Relaxed structures from a DFT study of the etch step (*Ge)2(*GeH)GeF + H2O(g) → (*Ge)(*GeH)GeF(OH) + *GeH (H2O breaking the Ge-Ge back bond) on Ge(100)-(2×1), with one H on each dimer atom

They can include metastable forms, forms that only their symmetry keeps from distorting, and reference structures, such as a clean host or a free molecule. Many lattices were held, and may come from another functional. Learned potentials proposed many of the starting structures, and made any amorphous part.

A slab (1 F, 56 Ge and 23 H atoms), relaxed in r2SCAN+rVV10 with the first 32 atoms held:
80
Lattice="11.3135 0 0 0 11.3135 0 0 0 25" pbc="T T F"
H 3.677 0.849 6.007
H 9.331 0.846 6
H 4.808 1.98 6.007
H 10.467 1.982 6
H 0.846 3.674 6
H 6.505 3.677 6.007
H 1.982 4.811 6
H 7.637 4.808 6.007
H 3.674 6.503 6
H 9.334 6.505 6.007
H 4.811 7.639 6
H 10.465 7.637 6.007
H 0.849 9.334 6.007
H 6.503 9.331 6
H 1.98 10.465 6.007
H 7.639 10.467 6
Ge 2.828 0 6.937
Ge 8.485 0 6.937
Ge 0 2.828 6.937
Ge 5.657 2.828 6.937
Ge 2.828 5.657 6.937
Ge 8.485 5.657 6.937
Ge 0 8.485 6.937
Ge 5.657 8.485 6.937
Ge 1.414 1.414 8.352
Ge 7.071 1.414 8.352
Ge 4.243 4.243 8.352
Ge 9.899 4.243 8.352
Ge 1.414 7.071 8.352
Ge 7.071 7.071 8.352
Ge 4.243 9.899 8.352
Ge 9.899 9.899 8.352
Ge 11.291 0.022 9.763
Ge 8.511 2.802 9.765
Ge 2.803 2.855 9.762
Ge 0.017 5.638 9.761
Ge 5.637 5.676 9.763
Ge 2.853 8.46 9.763
Ge 8.458 8.511 9.762
Ge 5.675 11.297 9.761
Ge 4.24 1.419 11.095
Ge 7.073 4.24 11.095
Ge 9.894 7.074 11.094
Ge 1.415 9.898 11.092
Ge 9.901 1.411 11.268
Ge 1.409 4.245 11.259
Ge 4.245 7.068 11.263
Ge 7.067 9.905 11.258
Ge 2.827 0.002 12.461
Ge 5.658 2.83 12.469
Ge 8.484 5.655 12.467
Ge 11.312 8.487 12.461
Ge 0.005 2.829 12.728
Ge 2.821 5.659 12.722
Ge 5.654 8.492 12.722
Ge 8.483 11.309 12.728
Ge 1.496 1.333 14.024
Ge 6.992 1.489 14.027
Ge 4.294 4.151 14.021
Ge 9.827 4.324 14.026
Ge 7.162 7.018 14.02
Ge 1.333 7.156 14.022
Ge 9.98 9.817 14.024
Ge 4.158 9.982 14.023
Ge 6.205 5.107 15.218
Ge 5.129 0.526 15.291
Ge 3.357 2.287 15.297
Ge 7.982 3.336 15.291
Ge 10.791 6.185 15.293
Ge 9.026 7.955 15.296
Ge 2.297 9.017 15.289
Ge 0.528 10.785 15.285
H 5.51 0.143 16.739
H 2.974 2.676 16.742
H 11.172 5.804 16.741
H 8.635 8.339 16.74
H 2.679 8.634 16.736
H 0.146 11.167 16.734
H 8.332 2.987 16.754
F 5.766 5.543 16.873

A slab (1 F, 56 Ge, 25 H and 1 O atoms), relaxed in r2SCAN+rVV10 with the first 32 atoms held:
83
Lattice="11.3135 0 0 0 11.3135 0 0 0 25" pbc="T T F"
H 3.677 0.849 6.007
H 9.331 0.846 6
H 4.808 1.98 6.007
H 10.467 1.982 6
H 0.846 3.674 6
H 6.505 3.677 6.007
H 1.982 4.811 6
H 7.637 4.808 6.007
H 3.674 6.503 6
H 9.334 6.505 6.007
H 4.811 7.639 6
H 10.465 7.637 6.007
H 0.849 9.334 6.007
H 6.503 9.331 6
H 1.98 10.465 6.007
H 7.639 10.467 6
Ge 2.828 0 6.937
Ge 8.485 0 6.937
Ge 0 2.828 6.937
Ge 5.657 2.828 6.937
Ge 2.828 5.657 6.937
Ge 8.485 5.657 6.937
Ge 0 8.485 6.937
Ge 5.657 8.485 6.937
Ge 1.414 1.414 8.352
Ge 7.071 1.414 8.352
Ge 4.243 4.243 8.352
Ge 9.899 4.243 8.352
Ge 1.414 7.071 8.352
Ge 7.071 7.071 8.352
Ge 4.243 9.899 8.352
Ge 9.899 9.899 8.352
Ge 11.292 0.02 9.763
Ge 8.511 2.802 9.763
Ge 2.804 2.855 9.763
Ge 0.017 5.637 9.762
Ge 5.635 5.678 9.763
Ge 2.851 8.463 9.763
Ge 8.46 8.509 9.764
Ge 5.676 11.295 9.759
Ge 4.239 1.415 11.092
Ge 7.071 4.239 11.091
Ge 9.899 7.075 11.098
Ge 1.411 9.894 11.096
Ge 9.9 1.411 11.265
Ge 1.412 4.25 11.26
Ge 4.239 7.067 11.264
Ge 7.068 9.906 11.259
Ge 2.824 0 12.459
Ge 5.652 2.831 12.461
Ge 8.481 5.656 12.463
Ge 0.007 8.476 12.474
Ge 0.004 2.832 12.723
Ge 2.812 5.667 12.732
Ge 5.644 8.499 12.718
Ge 8.485 11.309 12.729
Ge 1.491 1.333 14.02
Ge 6.986 1.49 14.02
Ge 4.282 4.152 14.012
Ge 9.825 4.326 14.023
Ge 7.161 7.031 14.011
Ge 9.983 9.818 14.022
Ge 4.145 9.979 14.026
Ge 1.339 7.153 14.053
Ge 6.207 5.105 15.181
Ge 5.127 0.521 15.285
Ge 3.359 2.284 15.286
Ge 7.98 3.333 15.286
Ge 10.787 6.183 15.297
Ge 9.025 7.957 15.296
Ge 2.295 9.018 15.312
Ge 0.529 10.788 15.287
O 2.946 5.773 16.561
H 5.508 0.145 16.736
H 2.977 2.662 16.739
H 11.147 5.793 16.75
H 8.625 8.34 16.738
H 0.138 11.186 16.73
H 8.317 2.996 16.756
F 5.711 5.551 16.85
H 3.875 5.748 16.846
H 2.682 8.673 16.762
H 2.515 5.088 17.083

A slab (1 F, 56 Ge, 25 H and 1 O atoms), relaxed in r2SCAN+rVV10 with the first 32 atoms held:
83
Lattice="11.3135 0 0 0 11.3135 0 0 0 25" pbc="T T F"
H 3.677 0.849 6.007
H 9.331 0.846 6
H 4.808 1.98 6.007
H 10.467 1.982 6
H 0.846 3.674 6
H 6.505 3.677 6.007
H 1.982 4.811 6
H 7.637 4.808 6.007
H 3.674 6.503 6
H 9.334 6.505 6.007
H 4.811 7.639 6
H 10.465 7.637 6.007
H 0.849 9.334 6.007
H 6.503 9.331 6
H 1.98 10.465 6.007
H 7.639 10.467 6
Ge 2.828 0 6.937
Ge 8.485 0 6.937
Ge 0 2.828 6.937
Ge 5.657 2.828 6.937
Ge 2.828 5.657 6.937
Ge 8.485 5.657 6.937
Ge 0 8.485 6.937
Ge 5.657 8.485 6.937
Ge 1.414 1.414 8.352
Ge 7.071 1.414 8.352
Ge 4.243 4.243 8.352
Ge 9.899 4.243 8.352
Ge 1.414 7.071 8.352
Ge 7.071 7.071 8.352
Ge 4.243 9.899 8.352
Ge 9.899 9.899 8.352
Ge 11.292 0.02 9.763
Ge 8.508 2.804 9.767
Ge 2.807 2.852 9.763
Ge 0.019 5.637 9.761
Ge 5.636 5.676 9.764
Ge 2.853 8.46 9.762
Ge 8.458 8.512 9.762
Ge 5.677 11.298 9.762
Ge 4.244 1.42 11.1
Ge 7.068 4.239 11.101
Ge 9.896 7.075 11.09
Ge 1.418 9.897 11.092
Ge 9.899 1.409 11.267
Ge 1.413 4.242 11.257
Ge 4.244 7.065 11.264
Ge 7.068 9.906 11.259
Ge 2.828 0.001 12.46
Ge 5.659 2.827 12.483
Ge 8.486 5.658 12.461
Ge 0.001 8.485 12.459
Ge 0.006 2.827 12.72
Ge 2.824 5.654 12.726
Ge 5.647 8.499 12.718
Ge 8.478 11.312 12.734
Ge 1.497 1.334 14.018
Ge 4.292 4.149 14.041
Ge 9.827 4.32 14.011
Ge 7.166 7.032 14.009
Ge 1.334 7.153 14.02
Ge 9.983 9.818 14.02
Ge 4.162 9.989 14.027
Ge 6.988 1.485 14.051
Ge 6.23 5.109 15.194
Ge 5.123 0.524 15.319
Ge 3.349 2.281 15.31
Ge 7.998 3.333 15.294
Ge 10.789 6.178 15.281
Ge 9.032 7.955 15.29
Ge 2.299 9.015 15.282
Ge 0.531 10.784 15.279
H 2.902 2.666 16.738
H 11.169 5.796 16.731
H 8.637 8.336 16.735
H 2.676 8.635 16.732
H 0.15 11.167 16.729
H 5.488 0.105 16.758
H 8.381 3.017 16.751
F 5.813 5.548 16.885
O 5.698 2.91 17.645
H 5.647 3.879 17.684
H 5.03 2.594 18.259

A slab (1 F, 56 Ge, 25 H and 1 O atoms), relaxed in r2SCAN+rVV10 with the first 32 atoms held:
83
Lattice="11.3135 0 0 0 11.3135 0 0 0 25" pbc="T T F"
H 3.677 0.849 6.007
H 9.331 0.846 6
H 4.808 1.98 6.007
H 10.467 1.982 6
H 0.846 3.674 6
H 6.505 3.677 6.007
H 1.982 4.811 6
H 7.637 4.808 6.007
H 3.674 6.503 6
H 9.334 6.505 6.007
H 4.811 7.639 6
H 10.465 7.637 6.007
H 0.849 9.334 6.007
H 6.503 9.331 6
H 1.98 10.465 6.007
H 7.639 10.467 6
Ge 2.828 0 6.937
Ge 8.485 0 6.937
Ge 0 2.828 6.937
Ge 5.657 2.828 6.937
Ge 2.828 5.657 6.937
Ge 8.485 5.657 6.937
Ge 0 8.485 6.937
Ge 5.657 8.485 6.937
Ge 1.414 1.414 8.352
Ge 7.071 1.414 8.352
Ge 4.243 4.243 8.352
Ge 9.899 4.243 8.352
Ge 1.414 7.071 8.352
Ge 7.071 7.071 8.352
Ge 4.243 9.899 8.352
Ge 9.899 9.899 8.352
Ge 11.293 0.02 9.763
Ge 8.51 2.803 9.765
Ge 2.804 2.855 9.763
Ge 0.018 5.636 9.762
Ge 5.635 5.677 9.764
Ge 2.852 8.461 9.765
Ge 8.462 8.508 9.763
Ge 5.679 11.293 9.759
Ge 4.242 1.415 11.09
Ge 7.069 4.238 11.095
Ge 9.899 7.073 11.097
Ge 1.411 9.894 11.095
Ge 9.902 1.412 11.265
Ge 1.412 4.249 11.26
Ge 4.239 7.063 11.266
Ge 7.069 9.902 11.258
Ge 2.826 0.001 12.455
Ge 5.651 2.831 12.466
Ge 8.483 5.654 12.464
Ge 0.008 8.474 12.471
Ge 0.006 2.831 12.724
Ge 2.811 5.663 12.735
Ge 5.646 8.495 12.717
Ge 8.486 11.308 12.726
Ge 1.494 1.332 14.018
Ge 6.987 1.486 14.019
Ge 4.28 4.15 14.02
Ge 9.826 4.323 14.026
Ge 7.162 7.028 14.012
Ge 9.982 9.815 14.017
Ge 4.148 9.977 14.02
Ge 1.337 7.152 14.052
Ge 6.207 5.104 15.184
Ge 5.127 0.517 15.282
Ge 3.36 2.281 15.288
Ge 7.98 3.33 15.289
Ge 10.784 6.184 15.299
Ge 9.024 7.958 15.296
Ge 2.297 9.017 15.307
Ge 0.529 10.785 15.28
O 2.954 5.767 16.544
H 5.51 0.139 16.732
H 2.978 2.653 16.741
H 8.624 8.344 16.738
H 0.138 11.181 16.724
H 8.316 2.993 16.759
H 3.883 5.748 16.832
H 11.145 5.798 16.752
H 2.68 8.674 16.76
F 5.711 5.56 16.851
H 2.495 5.188 17.16

A slab (1 F, 56 Ge, 25 H and 1 O atoms), relaxed in r2SCAN+rVV10 with the first 32 atoms held:
83
Lattice="11.3135 0 0 0 11.3135 0 0 0 25" pbc="T T F"
H 3.677 0.849 6.007
H 9.331 0.846 6
H 4.808 1.98 6.007
H 10.467 1.982 6
H 0.846 3.674 6
H 6.505 3.677 6.007
H 1.982 4.811 6
H 7.637 4.808 6.007
H 3.674 6.503 6
H 9.334 6.505 6.007
H 4.811 7.639 6
H 10.465 7.637 6.007
H 0.849 9.334 6.007
H 6.503 9.331 6
H 1.98 10.465 6.007
H 7.639 10.467 6
Ge 2.828 0 6.937
Ge 8.485 0 6.937
Ge 0 2.828 6.937
Ge 5.657 2.828 6.937
Ge 2.828 5.657 6.937
Ge 8.485 5.657 6.937
Ge 0 8.485 6.937
Ge 5.657 8.485 6.937
Ge 1.414 1.414 8.352
Ge 7.071 1.414 8.352
Ge 4.243 4.243 8.352
Ge 9.899 4.243 8.352
Ge 1.414 7.071 8.352
Ge 7.071 7.071 8.352
Ge 4.243 9.899 8.352
Ge 9.899 9.899 8.352
Ge 5.665 0.01 9.752
Ge 11.289 0.021 9.761
Ge 8.5 2.804 9.766
Ge 2.814 2.851 9.773
Ge 0.035 5.629 9.772
Ge 5.632 5.675 9.764
Ge 2.852 8.45 9.76
Ge 8.465 8.502 9.756
Ge 4.249 1.435 11.13
Ge 7.044 4.223 11.103
Ge 9.893 7.054 11.095
Ge 1.411 9.885 11.08
Ge 7.075 9.937 11.202
Ge 9.897 1.418 11.261
Ge 1.443 4.246 11.286
Ge 4.246 7.064 11.268
Ge 2.815 11.302 12.444
Ge 5.666 2.836 12.544
Ge 8.468 5.627 12.453
Ge 0.003 8.466 12.454
Ge 5.648 8.564 12.639
Ge 0.001 2.831 12.719
Ge 8.484 11.294 12.708
Ge 2.866 5.652 12.791
Ge 7.195 7.134 13.874
Ge 1.466 1.303 13.991
Ge 6.997 1.428 14.048
Ge 9.813 4.321 14.021
Ge 1.327 7.145 14.036
Ge 9.983 9.806 14.005
Ge 4.151 9.978 14.004
Ge 4.31 4.11 14.16
H 6.231 6.246 14.696
Ge 5.099 0.493 15.311
Ge 3.286 2.21 15.311
Ge 10.766 6.185 15.294
Ge 9.012 7.964 15.272
Ge 2.294 9.012 15.28
Ge 0.517 10.77 15.269
Ge 8.133 3.158 15.351
Ge 6.053 4.378 15.959
H 5.474 0.069 16.745
H 2.836 2.546 16.744
H 8.696 2.631 16.69
H 11.121 5.809 16.749
H 8.562 8.34 16.703
H 2.686 8.645 16.729
H 0.132 11.164 16.713
H 6.372 6.519 16.803
F 5.48 3.121 17.077
O 6.072 5.681 17.172

A slab (1 F, 56 Ge, 25 H and 1 O atoms), relaxed in r2SCAN+rVV10 with the first 32 atoms held:
83
Lattice="11.3135 0 0 0 11.3135 0 0 0 25" pbc="T T F"
H 3.677 0.849 6.007
H 9.331 0.846 6
H 4.808 1.98 6.007
H 10.467 1.982 6
H 0.846 3.674 6
H 6.505 3.677 6.007
H 1.982 4.811 6
H 7.637 4.808 6.007
H 3.674 6.503 6
H 9.334 6.505 6.007
H 4.811 7.639 6
H 10.465 7.637 6.007
H 0.849 9.334 6.007
H 6.503 9.331 6
H 1.98 10.465 6.007
H 7.639 10.467 6
Ge 2.828 0 6.937
Ge 8.485 0 6.937
Ge 0 2.828 6.937
Ge 5.657 2.828 6.937
Ge 2.828 5.657 6.937
Ge 8.485 5.657 6.937
Ge 0 8.485 6.937
Ge 5.657 8.485 6.937
Ge 1.414 1.414 8.352
Ge 7.071 1.414 8.352
Ge 4.243 4.243 8.352
Ge 9.899 4.243 8.352
Ge 1.414 7.071 8.352
Ge 7.071 7.071 8.352
Ge 4.243 9.899 8.352
Ge 9.899 9.899 8.352
Ge 5.666 0.008 9.752
Ge 11.29 0.021 9.762
Ge 8.5 2.805 9.767
Ge 2.813 2.851 9.772
Ge 0.034 5.63 9.769
Ge 5.631 5.676 9.765
Ge 2.851 8.451 9.761
Ge 8.465 8.504 9.756
Ge 4.248 1.432 11.125
Ge 7.048 4.227 11.103
Ge 9.896 7.056 11.091
Ge 1.411 9.886 11.082
Ge 7.073 9.935 11.207
Ge 9.897 1.418 11.262
Ge 1.44 4.245 11.284
Ge 4.248 7.067 11.27
Ge 2.817 11.303 12.447
Ge 5.663 2.835 12.535
Ge 8.468 5.638 12.452
Ge -0.001 8.468 12.454
Ge 5.653 8.559 12.649
Ge 11.312 2.833 12.721
Ge 8.485 11.294 12.71
Ge 2.858 5.658 12.785
Ge 7.193 7.126 13.89
Ge 1.462 1.3 13.993
Ge 6.994 1.431 14.044
Ge 9.814 4.33 14.019
Ge 1.32 7.147 14.036
Ge 9.973 9.797 14.01
Ge 4.152 9.977 14.008
Ge 4.29 4.103 14.141
H 6.231 6.212 14.678
Ge 5.101 0.496 15.313
Ge 3.284 2.209 15.313
Ge 8.121 3.172 15.339
Ge 10.758 6.194 15.3
Ge 8.994 7.966 15.292
Ge 2.293 9.011 15.28
Ge 0.512 10.766 15.266
Ge 6.046 4.426 15.901
H 5.482 0.078 16.748
H 2.837 2.553 16.746
H 8.661 2.665 16.696
H 11.133 5.805 16.748
H 8.562 8.355 16.72
H 2.677 8.646 16.732
H 0.133 11.16 16.713
O 6.118 5.834 17.004
F 5.471 3.236 17.118
H 5.925 5.511 17.894

A slab (1 F, 56 Ge, 25 H and 1 O atoms), relaxed in r2SCAN+rVV10 with the first 32 atoms held:
83
Lattice="11.3135 0 0 0 11.3135 0 0 0 25" pbc="T T F"
H 3.677 0.848 6.007
H 9.331 0.846 6
H 4.808 1.98 6.007
H 10.467 1.982 6
H 0.846 3.674 6
H 6.505 3.677 6.007
H 1.982 4.811 6
H 7.637 4.808 6.007
H 3.674 6.503 6
H 9.334 6.505 6.007
H 4.811 7.639 6
H 10.465 7.637 6.007
H 0.848 9.334 6.007
H 6.503 9.331 6
H 1.98 10.465 6.007
H 7.639 10.467 6
Ge 2.828 0 6.937
Ge 8.485 0 6.937
Ge 0 2.828 6.937
Ge 5.657 2.828 6.937
Ge 2.828 5.657 6.937
Ge 8.485 5.657 6.937
Ge 0 8.485 6.937
Ge 5.657 8.485 6.937
Ge 1.414 1.414 8.352
Ge 7.071 1.414 8.352
Ge 4.243 4.243 8.352
Ge 9.899 4.243 8.352
Ge 1.414 7.071 8.352
Ge 7.071 7.071 8.352
Ge 4.243 9.899 8.352
Ge 9.899 9.899 8.352
Ge 11.293 0.023 9.763
Ge 2.811 2.849 9.756
Ge 8.51 2.812 9.769
Ge 11.306 5.647 9.754
Ge 5.639 5.681 9.766
Ge 2.862 8.462 9.762
Ge 8.462 8.5 9.772
Ge 5.683 11.28 9.769
Ge 4.257 1.417 11.091
Ge 7.089 4.266 11.105
Ge 9.882 7.066 11.127
Ge 1.426 9.902 11.084
Ge 1.381 4.24 11.209
Ge 9.899 1.415 11.264
Ge 4.247 7.066 11.27
Ge 7.068 9.874 11.282
Ge 5.677 2.843 12.449
Ge 2.845 -0.001 12.456
Ge 8.482 5.648 12.537
Ge 0.012 8.495 12.452
Ge 0.025 2.827 12.712
Ge 2.757 5.661 12.652
Ge 8.484 11.31 12.719
Ge 5.657 8.456 12.782
Ge 4.19 4.117 13.888
Ge 1.521 1.34 14.015
Ge 6.987 1.497 14.013
Ge 9.888 4.317 14.047
Ge 1.338 7.16 14.013
Ge 10.015 9.85 13.998
Ge 4.167 9.991 14.037
Ge 7.211 7.024 14.137
H 5.106 5.088 14.662
Ge 5.126 0.552 15.296
Ge 3.356 2.317 15.297
Ge 8.141 3.191 15.334
Ge 10.818 6.212 15.318
Ge 9.103 8.028 15.315
Ge 2.304 9.02 15.285
Ge 0.55 10.803 15.271
Ge 6.879 5.263 15.888
H 5.516 0.179 16.745
H 2.968 2.747 16.725
H 8.638 2.654 16.696
H 8.752 8.473 16.747
H 2.673 8.63 16.734
H 0.151 11.183 16.717
H 11.231 5.831 16.755
O 5.469 5.18 16.989
F 8.067 5.834 17.111
H 5.791 5.371 17.88
